Relaxed structures from a DFT study of one Ir atom on free-standing monolayer 1H-MoSe2 with one Se vacancy in the upper face

They can include metastable forms and reference structures, such as a clean host or a free molecule. Learned potentials proposed many of the starting structures, and made any amorphous part.

A slab (IrMo27Se53, net moment 3 μB), relaxed in r2SCAN+rVV10:
81
Lattice="14.8664 8.5831 0 -14.8664 8.5831 0 0 0 17" pbc="T T F"
Se -1.661 2.848 6.838
Se 1.658 2.847 6.838
Se -11.535 8.556 6.8
Se 11.532 8.556 6.8
Se -1.651 14.267 6.837
Se 1.649 14.267 6.836
Se -0.001 17.132 6.82
Se -6.604 5.702 6.868
Se -3.305 5.705 6.874
Se -0.002 5.695 6.887
Se 3.302 5.705 6.874
Se 6.601 5.702 6.868
Se -8.248 8.561 6.863
Se -4.951 8.561 6.878
Se -1.651 8.556 6.885
Se 1.647 8.556 6.885
Se 4.947 8.56 6.878
Se 8.245 8.561 6.863
Se -9.909 11.426 6.864
Se -6.604 11.42 6.868
Se -3.302 11.414 6.874
Se -0.002 11.416 6.88
Se 3.299 11.414 6.874
Se 6.601 11.42 6.868
Se 9.905 11.426 6.863
Se -4.962 14.278 6.862
Se 4.959 14.278 6.862
Mo -3.307 3.792 8.521
Mo -0.002 3.768 8.524
Mo 3.304 3.791 8.522
Mo -1.656 6.646 8.542
Mo 1.653 6.646 8.542
Mo -8.258 6.655 8.521
Mo -4.956 6.651 8.534
Mo 4.953 6.651 8.534
Mo 8.255 6.655 8.522
Mo -13.16 9.504 8.466
Mo -9.912 9.508 8.509
Mo -6.607 9.516 8.53
Mo -3.303 9.514 8.54
Mo -0.002 9.511 8.543
Mo 3.299 9.514 8.54
Mo 6.603 9.516 8.53
Mo 9.909 9.509 8.51
Mo 13.157 9.504 8.465
Mo -8.256 12.376 8.524
Mo -4.954 12.374 8.526
Mo -1.657 12.382 8.526
Mo 1.654 12.382 8.526
Mo 4.951 12.374 8.526
Mo 8.253 12.376 8.524
Mo -3.3 15.249 8.5
Mo -0.001 15.232 8.481
Mo 3.297 15.248 8.5
Ir -0.003 0.054 10.079
Se -1.653 2.789 10.172
Se 1.65 2.789 10.173
Se -6.615 5.698 10.185
Se -3.309 5.687 10.193
Se -0.002 5.675 10.191
Se 3.306 5.687 10.193
Se 6.611 5.698 10.185
Se -11.583 8.554 10.17
Se -8.267 8.561 10.179
Se -4.959 8.56 10.192
Se -1.654 8.556 10.2
Se 1.65 8.556 10.2
Se 4.956 8.56 10.192
Se 8.264 8.561 10.179
Se 11.58 8.554 10.17
Se -9.909 11.415 10.173
Se -6.606 11.425 10.186
Se -3.302 11.431 10.191
Se -0.002 11.433 10.187
Se 3.299 11.431 10.191
Se 6.603 11.425 10.186
Se 9.905 11.415 10.173
Se -4.947 14.292 10.17
Se -1.639 14.33 10.165
Se 1.637 14.33 10.165
Se 4.943 14.292 10.17

A slab (IrMo27Se53, net moment 3 μB), relaxed in r2SCAN+rVV10:
81
Lattice="14.8664 8.5831 0 -14.8664 8.5831 0 0 0 17" pbc="T T F"
Se -1.648 2.854 6.837
Se 1.681 2.876 6.8
Se -14.859 8.578 6.821
Se -11.532 8.573 6.84
Se 11.57 8.582 6.837
Se -1.651 14.271 6.8
Se 1.675 14.283 6.84
Se -4.941 2.852 6.881
Se -9.895 5.712 6.887
Se -6.593 5.71 6.885
Se -3.292 5.711 6.874
Se 0.017 5.716 6.862
Se 3.33 5.72 6.863
Se 6.628 5.715 6.868
Se -8.235 8.568 6.874
Se -4.939 8.566 6.878
Se -1.636 8.568 6.868
Se 1.675 8.574 6.868
Se 4.978 8.577 6.878
Se 8.274 8.577 6.874
Se -9.886 11.433 6.864
Se -6.588 11.428 6.868
Se -3.29 11.421 6.863
Se 0.021 11.427 6.864
Se 3.328 11.43 6.874
Se 6.624 11.437 6.885
Se -4.942 14.292 6.862
Mo -1.637 0.944 8.482
Mo 1.689 0.997 8.466
Mo -6.591 3.804 8.543
Mo -3.277 3.803 8.526
Mo 0.027 3.791 8.501
Mo 3.318 3.806 8.51
Mo -11.564 6.675 8.526
Mo -8.245 6.67 8.542
Mo -4.938 6.662 8.54
Mo -1.636 6.661 8.526
Mo 1.674 6.665 8.522
Mo 4.977 6.665 8.53
Mo 8.279 6.668 8.526
Mo -9.891 9.527 8.522
Mo -6.59 9.525 8.534
Mo -3.284 9.522 8.53
Mo 0.017 9.521 8.524
Mo 3.322 9.527 8.534
Mo 6.628 9.527 8.54
Mo 9.934 9.518 8.526
Mo -8.237 12.39 8.524
Mo -4.936 12.383 8.522
Mo -1.638 12.389 8.51
Mo 1.67 12.384 8.522
Mo 4.967 12.387 8.542
Mo -3.271 15.246 8.501
Mo -0.02 15.204 8.466
Ir -14.774 8.529 10.078
Se -4.926 2.843 10.187
Se -1.6 2.813 10.166
Se 1.655 2.837 10.171
Se -9.912 5.722 10.191
Se -6.592 5.713 10.2
Se -3.278 5.703 10.191
Se 0.022 5.696 10.17
Se 3.32 5.704 10.179
Se 6.631 5.711 10.186
Se -11.586 8.596 10.173
Se -8.249 8.581 10.194
Se -4.935 8.573 10.192
Se -1.631 8.567 10.186
Se 1.667 8.567 10.185
Se 4.973 8.569 10.192
Se 8.288 8.569 10.191
Se 11.629 8.561 10.166
Se -9.895 11.439 10.173
Se -6.586 11.438 10.185
Se -3.281 11.437 10.179
Se 0.012 11.432 10.173
Se 3.31 11.435 10.194
Se 6.623 11.434 10.2
Se -4.922 14.298 10.17
Se -1.63 14.313 10.171
Se 1.629 14.318 10.173

A slab (IrMo27Se53, net moment 3 μB), relaxed in r2SCAN+rVV10:
81
Lattice="14.8664 8.5831 0 -14.8664 8.5831 0 0 0 17" pbc="T T F"
Ir -0.002 15.142 6.2
Se -0.001 0.163 7.115
Se -1.871 14.217 7.224
Se 1.867 14.217 7.226
Se -1.687 2.852 7.402
Se 1.686 2.852 7.401
Se -9.846 5.722 7.431
Se -0.001 5.719 7.449
Se 9.844 5.722 7.431
Se -11.53 8.62 7.359
Se 11.527 8.62 7.358
Se -3.327 11.413 7.447
Se -0.001 11.433 7.41
Se 3.325 11.413 7.447
Se -4.969 2.875 7.461
Se 4.967 2.875 7.461
Se -6.589 5.725 7.483
Se -3.307 5.721 7.473
Se 3.305 5.722 7.473
Se 6.587 5.725 7.483
Se -8.244 8.591 7.47
Se -4.958 8.575 7.489
Se -1.659 8.574 7.469
Se 1.656 8.574 7.469
Se 4.956 8.576 7.489
Se 8.241 8.591 7.47
Se -6.617 11.44 7.475
Se 6.615 11.44 7.475
Mo 0.001 15.398 8.872
Mo -11.551 6.724 9.013
Mo 11.549 6.724 9.013
Mo -13.271 9.441 8.958
Mo 13.268 9.44 8.957
Mo -1.641 12.415 9.048
Mo 1.639 12.414 9.048
Mo -6.605 3.816 9.137
Mo -3.298 3.795 9.109
Mo -0.001 3.763 9.055
Mo 3.297 3.795 9.109
Mo 6.603 3.816 9.137
Mo -8.25 6.682 9.127
Mo -4.945 6.669 9.147
Mo -1.646 6.66 9.123
Mo 1.644 6.66 9.123
Mo 4.944 6.67 9.147
Mo 8.248 6.682 9.126
Mo -9.929 9.543 9.097
Mo -6.609 9.541 9.141
Mo -3.302 9.538 9.133
Mo -0.001 9.547 9.104
Mo 3.3 9.538 9.133
Mo 6.607 9.541 9.141
Mo 9.927 9.543 9.097
Mo -4.953 12.408 9.107
Mo 4.951 12.408 9.107
Se -1.559 14.456 10.59
Se 1.559 14.455 10.591
Se -1.595 2.722 10.687
Se 1.594 2.723 10.687
Se -9.958 5.753 10.739
Se 9.957 5.753 10.739
Se -11.678 8.576 10.694
Se 11.675 8.575 10.694
Se -0.001 11.496 10.725
Se -6.61 5.724 10.799
Se -3.28 5.69 10.788
Se -0.001 5.654 10.754
Se 3.279 5.691 10.788
Se 6.608 5.724 10.799
Se -8.289 8.591 10.782
Se -4.949 8.588 10.8
Se -1.638 8.583 10.777
Se 1.635 8.583 10.777
Se 4.947 8.588 10.8
Se 8.287 8.591 10.782
Se -9.931 11.431 10.779
Se 9.929 11.431 10.779
Se -6.593 11.459 10.787
Se -3.27 11.489 10.754
Se 3.269 11.489 10.754
Se 6.591 11.459 10.787

A slab (IrMo27Se53, net moment 3 μB), relaxed in r2SCAN+rVV10:
81
Lattice="14.8664 8.5831 0 -14.8664 8.5831 0 0 0 17" pbc="T T F"
Ir 0 3.802 6.218
Se -0.001 0.004 7.236
Se -1.834 2.767 7.241
Se 1.833 2.765 7.242
Se -0.001 5.9 7.263
Se -3.339 5.73 7.409
Se 3.337 5.73 7.409
Se -11.533 8.564 7.366
Se -1.674 8.606 7.444
Se 1.672 8.606 7.444
Se 11.532 8.565 7.366
Se -9.869 11.448 7.438
Se -0.001 11.444 7.446
Se 9.867 11.448 7.438
Se -4.962 14.295 7.444
Se -1.629 14.301 7.391
Se 1.626 14.301 7.392
Se 4.96 14.295 7.444
Se -6.623 5.725 7.46
Se 6.621 5.725 7.46
Se -8.252 8.585 7.454
Se -4.963 8.595 7.468
Se 4.961 8.596 7.468
Se 8.25 8.585 7.454
Se -6.597 11.443 7.467
Se 6.595 11.444 7.467
Se -3.301 11.452 7.459
Se 3.298 11.452 7.459
Mo -13.27 9.492 8.92
Mo 13.269 9.493 8.92
Mo -0.001 3.702 8.957
Mo -0.002 15.377 8.976
Mo -3.315 3.822 9.059
Mo 3.313 3.822 9.059
Mo -8.274 6.683 9.114
Mo -4.96 6.672 9.107
Mo -1.684 6.653 9.061
Mo 1.683 6.653 9.06
Mo 4.958 6.673 9.107
Mo 8.272 6.683 9.114
Mo -9.932 9.535 9.082
Mo -6.616 9.54 9.127
Mo -3.303 9.548 9.121
Mo -0.001 9.531 9.099
Mo 3.301 9.548 9.121
Mo 6.614 9.54 9.127
Mo 9.93 9.535 9.082
Mo -8.249 12.4 9.118
Mo -4.945 12.405 9.12
Mo -1.636 12.42 9.097
Mo 1.634 12.421 9.097
Mo 4.943 12.405 9.12
Mo 8.247 12.4 9.118
Mo -3.272 15.271 9.052
Mo 3.269 15.271 9.052
Se -1.588 2.769 10.628
Se 1.586 2.769 10.627
Se -0.001 5.6 10.625
Se -4.931 2.855 10.747
Se 4.93 2.855 10.747
Se -3.29 5.696 10.742
Se 3.289 5.696 10.742
Se 9.957 5.751 10.75
Se -11.693 8.596 10.683
Se 11.691 8.596 10.683
Se -1.585 14.416 10.701
Se 1.581 14.416 10.7
Se -6.616 5.728 10.772
Se 6.614 5.729 10.772
Se -9.96 5.75 10.75
Se -1.644 8.548 10.75
Se 1.642 8.548 10.75
Se -8.298 8.591 10.769
Se -4.955 8.58 10.776
Se 4.953 8.58 10.776
Se 8.296 8.591 10.769
Se -6.601 11.452 10.782
Se -3.28 11.469 10.774
Se -0.001 11.451 10.758
Se 3.277 11.469 10.774
Se 6.599 11.452 10.782

A slab (IrMo27Se53, net moment 1 μB), relaxed in r2SCAN+rVV10:
81
Lattice="14.8664 8.5831 0 -14.8664 8.5831 0 0 0 17" pbc="T T F"
Ir -11.591 6.691 6.219
Se -0.019 0.01 7.234
Se -11.577 8.799 7.242
Se 1.457 14.209 7.24
Se -9.773 5.642 7.259
Se -4.978 2.873 7.445
Se -1.69 2.853 7.39
Se 1.629 2.908 7.365
Se 4.958 2.908 7.436
Se -6.598 5.74 7.443
Se -0.028 5.744 7.442
Se 9.878 5.734 7.442
Se -8.258 8.62 7.407
Se 11.549 8.618 7.39
Se -0.04 11.417 7.436
Se 3.272 11.424 7.407
Se 6.595 11.426 7.443
Se -1.705 14.3 7.365
Se -3.321 5.726 7.457
Se 3.287 5.74 7.452
Se 6.59 5.744 7.466
Se -4.963 8.594 7.467
Se -1.68 8.585 7.466
Se 1.625 8.581 7.458
Se 4.941 8.584 7.467
Se 8.246 8.594 7.457
Se -3.328 11.448 7.452
Se -6.619 11.467 7.458
Mo 1.562 0.941 8.919
Mo -0.034 15.341 8.918
Mo -1.572 0.906 8.975
Mo -11.683 6.745 8.956
Mo -6.634 3.829 9.099
Mo -3.315 3.801 9.096
Mo -0.028 3.792 9.05
Mo 3.27 3.81 9.08
Mo 6.593 3.835 9.116
Mo -8.284 6.726 9.059
Mo -4.968 6.68 9.12
Mo -1.674 6.674 9.118
Mo 1.629 6.672 9.112
Mo 4.932 6.68 9.125
Mo 8.249 6.694 9.118
Mo 11.568 6.71 9.05
Mo -0.026 9.538 9.116
Mo 3.277 9.548 9.105
Mo 6.596 9.544 9.119
Mo -9.922 9.554 9.057
Mo -6.63 9.553 9.105
Mo -3.319 9.554 9.125
Mo 9.916 9.551 9.096
Mo -4.964 12.418 9.112
Mo -1.665 12.428 9.08
Mo 1.631 12.398 9.057
Mo 4.899 12.394 9.059
Se -10.038 5.796 10.623
Se -11.698 8.586 10.627
Se 1.582 14.42 10.626
Se -1.612 2.758 10.699
Se 1.576 2.755 10.681
Se 4.916 2.855 10.745
Se -6.664 5.744 10.749
Se -0.021 5.679 10.749
Se 9.937 5.76 10.748
Se -8.311 8.596 10.741
Se 11.671 8.599 10.699
Se -0.015 11.481 10.745
Se 3.266 11.483 10.74
Se 6.559 11.481 10.749
Se -1.598 14.423 10.681
Se -4.971 2.869 10.757
Se -3.316 5.7 10.773
Se 3.269 5.697 10.768
Se 6.595 5.736 10.781
Se -4.981 8.595 10.774
Se -1.671 8.585 10.781
Se 1.631 8.586 10.77
Se 4.931 8.598 10.774
Se 8.271 8.604 10.772
Se -6.62 11.46 10.77
Se -3.3 11.485 10.768

A slab (IrMo27Se53, net moment 3 μB), relaxed in r2SCAN+rVV10:
81
Lattice="14.8664 8.5831 0 -14.8664 8.5831 0 0 0 17" pbc="T T F"
Se 0.009 0.005 6.82
Se -1.665 2.888 6.8
Se 1.665 2.866 6.837
Se -11.552 8.592 6.837
Se 11.55 8.586 6.838
Se -1.657 14.294 6.838
Se 1.668 14.281 6.8
Se 4.958 2.863 6.88
Se -9.906 5.719 6.862
Se -6.61 5.726 6.868
Se -3.312 5.732 6.863
Se -0.001 5.728 6.862
Se 3.309 5.722 6.874
Se 6.611 5.721 6.885
Se 9.913 5.724 6.887
Se -8.256 8.589 6.873
Se -4.96 8.588 6.878
Se -1.658 8.586 6.868
Se 1.653 8.579 6.868
Se 4.957 8.577 6.878
Se 8.253 8.58 6.874
Se -6.606 11.448 6.885
Se -3.31 11.442 6.874
Se -0.004 11.438 6.864
Se 3.307 11.432 6.863
Se 6.606 11.439 6.867
Se 9.903 11.445 6.863
Mo -1.673 1.008 8.465
Mo 1.654 0.954 8.482
Mo -6.612 3.818 8.524
Mo -3.301 3.818 8.51
Mo -0.01 3.804 8.501
Mo 3.294 3.814 8.526
Mo 6.608 3.816 8.543
Mo -8.262 6.679 8.526
Mo -4.96 6.677 8.529
Mo -1.656 6.677 8.522
Mo 1.653 6.673 8.526
Mo 4.955 6.673 8.54
Mo 8.262 6.681 8.542
Mo 11.583 6.688 8.525
Mo -9.917 9.53 8.526
Mo -6.61 9.539 8.54
Mo -3.304 9.538 8.534
Mo 0 9.532 8.524
Mo 3.302 9.533 8.53
Mo 6.608 9.537 8.534
Mo 9.909 9.538 8.521
Mo -4.949 12.399 8.542
Mo -1.652 12.396 8.522
Mo 1.656 12.4 8.51
Mo 4.954 12.394 8.521
Mo 0.036 15.215 8.466
Mo 3.289 15.256 8.5
Ir 14.797 8.544 10.08
Se -1.639 2.848 10.171
Se 1.617 2.825 10.165
Se -4.954 2.867 10.173
Se 4.944 2.854 10.187
Se -6.613 5.722 10.185
Se -3.303 5.716 10.179
Se -0.005 5.707 10.17
Se 3.296 5.714 10.191
Se 6.609 5.724 10.2
Se 9.93 5.734 10.19
Se -11.612 8.571 10.165
Se -8.271 8.581 10.191
Se -4.956 8.581 10.192
Se -1.65 8.579 10.185
Se 1.649 8.578 10.186
Se 4.953 8.585 10.192
Se 8.267 8.592 10.193
Se 11.604 8.608 10.173
Se -6.605 11.446 10.2
Se -3.292 11.447 10.193
Se 0.006 11.443 10.173
Se 3.298 11.449 10.179
Se 6.604 11.449 10.185
Se -1.61 14.33 10.173
Se 1.647 14.324 10.171
Se 4.94 14.309 10.17

A slab (IrMo27Se53, net moment 3 μB), relaxed in r2SCAN+rVV10:
81
Lattice="14.8664 8.5831 0 -14.8664 8.5831 0 0 0 17" pbc="T T F"
Se -14.688 8.498 6.733
Se 1.852 14.21 6.678
Se 9.668 5.586 6.816
Se 0.022 5.942 6.839
Se 11.364 8.43 6.829
Se -11.443 8.583 6.772
Se -4.908 2.843 6.908
Se 4.951 2.867 6.886
Se -1.59 3.03 6.893
Se 1.686 2.995 6.856
Se -9.811 5.712 6.864
Se -6.544 5.721 6.91
Se 6.509 5.701 6.91
Se -3.273 5.782 6.927
Se 3.286 5.782 6.896
Se 8.198 8.544 6.922
Se -8.217 8.569 6.893
Se -4.938 8.601 6.925
Se 4.952 8.597 6.905
Se -1.66 8.674 6.917
Se 1.663 8.679 6.903
Se -6.659 11.392 6.917
Se 3.371 11.436 6.873
Se 6.658 11.44 6.904
Se -3.326 11.478 6.915
Se -0.01 11.506 6.882
Se -1.753 14.378 6.895
Mo -13.088 9.524 8.395
Mo 0.298 15.092 8.351
Mo 3.319 3.861 8.537
Mo 0.023 4.135 8.53
Mo 11.135 6.505 8.547
Mo -11.507 6.681 8.465
Mo 13.151 8.033 8.492
Mo -9.895 9.524 8.529
Mo 1.711 12.42 8.502
Mo 5 12.409 8.54
Mo -1.663 12.463 8.539
Ir -0.663 1.542 8.55
Mo -6.555 3.812 8.565
Mo -3.271 3.849 8.558
Mo 6.563 3.793 8.571
Mo 8.15 6.603 8.577
Mo -8.21 6.671 8.553
Mo -4.924 6.703 8.584
Mo 4.909 6.701 8.576
Mo -1.614 6.776 8.575
Mo 1.652 6.78 8.561
Mo -6.613 9.512 8.581
Mo 6.59 9.536 8.571
Mo 9.856 9.522 8.556
Mo -3.311 9.592 8.585
Mo 0.006 9.626 8.562
Mo 3.328 9.579 8.563
Mo -5.034 12.363 8.576
Se 1.634 2.86 10.109
Se -11.601 8.58 10.149
Se -1.609 14.532 10.082
Se -4.905 2.837 10.215
Se 4.916 2.839 10.21
Se -1.539 2.987 10.242
Se -9.888 5.742 10.176
Se -6.573 5.718 10.228
Se 3.267 5.746 10.224
Se 6.507 5.696 10.245
Se -3.261 5.756 10.227
Se 11.416 8.449 10.242
Se -8.273 8.564 10.221
Se -4.943 8.602 10.248
Se 4.943 8.608 10.239
Se 8.213 8.555 10.217
Se -1.641 8.677 10.236
Se 1.662 8.68 10.225
Se -6.665 11.398 10.241
Se -3.295 11.515 10.224
Se 3.335 11.489 10.202
Se 6.637 11.46 10.215
Se 0.017 11.552 10.189
Se 1.74 14.34 10.179
Se 9.703 5.604 10.322
Se 0.034 5.898 10.273

A slab (IrMo27Se53, net moment 3 μB), relaxed in r2SCAN+rVV10:
81
Lattice="14.8664 8.5831 0 -14.8664 8.5831 0 0 0 17" pbc="T T F"
Se -1.516 3.436 6.585
Se 11.131 8.178 6.583
Se -4.977 2.873 6.87
Se -3.324 5.926 6.939
Se -14.807 8.549 6.918
Se 8.071 8.497 6.938
Se 1.71 2.847 6.993
Se -9.901 5.715 7.032
Se -6.611 5.754 7.008
Se 0.058 5.858 7.039
Se -11.518 8.583 6.975
Se 6.577 11.43 7.007
Se -5.046 14.185 7.038
Se -1.611 14.261 6.992
Se 1.674 14.265 6.974
Se 3.304 5.721 7.078
Se 6.55 5.675 7.07
Se -8.254 8.59 7.064
Se -4.967 8.639 7.079
Se 1.658 8.616 7.09
Se 4.9 8.564 7.079
Se -1.641 8.655 7.071
Se -9.905 11.432 7.076
Se -6.634 11.421 7.09
Se -3.303 11.443 7.078
Se 0.013 11.444 7.075
Se 3.299 11.434 7.064
Ir 12.255 10.089 7.349
Mo -3.232 3.977 8.472
Mo 9.804 9.392 8.472
Mo -6.599 3.809 8.61
Mo 0.028 3.85 8.593
Mo -13.213 9.461 8.583
Mo -3.321 15.216 8.591
Mo 0.066 15.295 8.582
Mo 3.3 3.793 8.714
Mo -11.584 6.687 8.654
Mo -8.254 6.671 8.695
Mo -4.957 6.697 8.687
Mo -1.661 6.727 8.686
Mo 1.674 6.706 8.741
Mo 4.938 6.66 8.745
Mo 8.21 6.657 8.686
Mo -9.924 9.517 8.715
Mo 6.587 9.526 8.687
Mo -3.299 9.559 8.745
Mo -4.971 12.362 8.741
Mo -1.636 12.411 8.713
Mo 1.662 12.418 8.714
Mo 4.961 12.394 8.695
Mo -6.627 9.534 8.75
Mo 0.008 9.56 8.751
Mo 3.296 9.554 8.75
Mo -8.276 12.378 8.751
Mo -1.262 0.728 8.921
Se -4.854 2.801 10.105
Se -1.607 2.866 10.234
Se 11.579 8.541 10.232
Se 1.579 2.763 10.277
Se -9.93 5.732 10.332
Se -6.591 5.672 10.319
Se -3.297 5.698 10.31
Se -0.006 5.699 10.323
Se 9.927 5.738 10.322
Se -11.657 8.56 10.331
Se 8.282 8.588 10.309
Se 6.658 11.454 10.319
Se -1.605 14.417 10.276
Se 1.623 14.397 10.33
Se 3.289 5.689 10.401
Se 6.603 5.716 10.394
Se -8.285 8.55 10.385
Se -4.959 8.57 10.387
Se -1.65 8.588 10.394
Se 1.654 8.598 10.417
Se 4.964 8.591 10.387
Se -9.94 11.413 10.391
Se -6.619 11.433 10.417
Se -3.283 11.473 10.401
Se 0.012 11.484 10.39
Se 3.318 11.482 10.385

A slab (IrMo27Se53, net moment 3 μB), relaxed in r2SCAN+rVV10:
81
Lattice="14.8664 8.5831 0 -14.8664 8.5831 0 0 0 17" pbc="T T F"
Se -1.848 3.538 6.536
Se 0.338 16.717 6.535
Se 1.723 2.932 6.748
Se -11.379 8.494 6.831
Se -0.001 6.005 6.905
Se 3.303 5.774 7.021
Se -3.404 5.914 7.05
Se 11.526 8.499 7.033
Se -9.876 11.438 7.01
Se 9.846 11.437 7.026
Se -1.693 14.212 7.042
Se 1.673 14.151 7
Ir -0.506 1.71 7.07
Se -6.623 5.729 7.102
Se 6.591 5.718 7.088
Se -8.218 8.568 7.081
Se -4.983 8.633 7.137
Se 4.942 8.59 7.105
Se 8.232 8.562 7.088
Se -1.691 8.683 7.113
Se 1.652 8.66 7.106
Se -6.619 11.433 7.114
Se -3.332 11.444 7.141
Se -0.023 11.434 7.125
Se 3.305 11.417 7.112
Se 6.586 11.424 7.095
Se 4.991 14.248 7.055
Se -5.007 14.255 7.087
Mo -13.13 9.336 8.295
Mo -0.046 4.045 8.394
Mo 3.275 3.794 8.586
Mo -3.369 3.901 8.583
Mo 3.283 15.246 8.62
Mo 0.012 15.25 8.556
Mo 6.572 3.801 8.734
Mo -8.283 6.669 8.743
Mo -1.663 6.739 8.697
Mo 1.63 6.707 8.693
Mo 4.929 6.667 8.734
Mo 13.267 9.129 8.653
Mo -9.945 9.51 8.658
Mo 9.929 9.524 8.696
Mo 8.242 12.384 8.735
Mo -3.34 15.209 8.718
Mo -5 6.72 8.778
Mo 8.242 6.658 8.753
Mo -6.639 9.546 8.788
Mo 3.307 9.541 8.783
Mo 6.597 9.527 8.759
Mo -3.335 9.564 8.81
Mo -0.015 9.557 8.787
Mo -4.992 12.389 8.788
Mo -1.663 12.398 8.782
Mo 1.647 12.37 8.763
Mo 4.947 12.385 8.759
Se -1.613 2.745 10.007
Se 1.478 2.704 9.983
Se -11.734 8.586 10.225
Se 4.841 2.837 10.316
Se -4.897 2.873 10.327
Se 3.243 5.637 10.322
Se -3.297 5.698 10.349
Se -0.024 5.677 10.3
Se -1.594 14.412 10.349
Se 1.595 14.402 10.31
Se -6.644 5.706 10.413
Se 6.568 5.707 10.399
Se 9.893 5.719 10.422
Se 11.556 8.527 10.422
Se -8.347 8.586 10.391
Se -1.666 8.576 10.432
Se 1.646 8.557 10.417
Se 4.953 8.553 10.423
Se 8.285 8.591 10.384
Se 6.608 11.438 10.415
Se -6.671 11.452 10.438
Se 3.301 11.455 10.441
Se 4.887 14.331 10.366
Se -4.996 8.596 10.465
Se -3.322 11.477 10.462
Se -0.006 11.458 10.45
